Relaxed surfaces of TiO (C2/m)

Miller indices refer to the conventional cell with roughly a = 9.4 Å, b = 4.2 Å, c = 5.9 Å, beta = 107.5°. A slab's termination, or an adsorbate's site, needn't be the most stable one. Unless it was free, the lattice is the bulk crystal's, which may come from another functional.

A (010) slab with O added as an adsorbate (O41Ti40), relaxed in r2SCAN+U with the first 20 atoms held:
81
Lattice="9.4865 0 0 -3.6127 11.1994 0 0 0 20.9821" pbc="T T F"
O -1.783 5.602 5.84
O -3.592 11.197 5.848
O 5.873 1.956 6.025
O 1.775 3.69 6.042
O 4.069 7.556 6.025
O -0.034 9.288 6.046
O 2.697 1.066 6.065
Ti 0.726 1.911 6.07
Ti 3.856 2.822 6.112
Ti 6.966 3.704 6.092
O 0.898 6.665 6.07
Ti -1.076 7.514 6.069
Ti 2.054 8.418 6.114
Ti 5.16 9.303 6.095
O 3.18 10.175 6.15
Ti 7.56 0.896 6.159
O 4.985 4.581 6.154
Ti 0.169 4.801 6.153
Ti 5.762 6.5 6.155
Ti -1.64 10.401 6.163
Ti 2.905 1.008 8.148
Ti 5.537 1.828 8.148
Ti 1.105 6.601 8.146
Ti 3.738 7.417 8.129
O -0.775 7.545 8.146
O 7.506 0.925 8.201
O 1.029 1.952 8.157
Ti 8.575 2.791 8.174
O 6.638 3.634 8.17
Ti 2.132 3.764 8.155
O 0.15 4.64 8.183
Ti 4.757 4.575 8.169
O 2.929 5.596 8.153
O 5.705 6.525 8.19
Ti 6.762 8.377 8.172
O 4.832 9.232 8.177
Ti 0.317 9.37 8.155
O -1.665 10.236 8.189
Ti 2.947 10.178 8.167
O 1.12 11.198 8.154
O 2.758 0.943 10.245
O 4.909 4.625 10.247
Ti 2.037 8.389 10.156
Ti 7.654 1.002 10.292
Ti 0.788 1.839 10.296
O 5.771 1.94 10.276
Ti 3.826 2.789 10.265
O 1.886 3.654 10.271
Ti 6.89 3.745 10.296
Ti 0.017 4.595 10.274
O -1.802 5.587 10.269
O 0.983 6.559 10.286
Ti 5.878 6.572 10.275
Ti -1.013 7.431 10.271
O 3.968 7.52 10.27
O 0.084 9.223 10.255
Ti 5.074 9.353 10.3
Ti -1.82 10.204 10.253
O 3.076 10.219 10.278
O 5.861 11.191 10.287
Ti 2.826 0.993 12.293
O 7.454 1.019 12.329
Ti 8.569 2.781 12.318
Ti 4.844 4.711 12.316
Ti 0.82 6.428 12.32
O 5.7 6.631 12.335
Ti 3.803 7.375 12.301
Ti 6.773 8.398 12.299
Ti 0.298 9.453 12.295
O -1.55 10.199 12.3
Ti 2.998 10.324 12.347
Ti 5.499 1.911 12.368
O 1.096 1.976 12.41
O 6.59 3.618 12.386
Ti 2.207 3.719 12.359
O 0.196 4.588 12.367
O -0.74 7.559 12.385
O 1.941 8.329 12.363
O 4.727 9.157 12.418
O 2.887 5.656 12.624
O 4.692 0.064 12.697
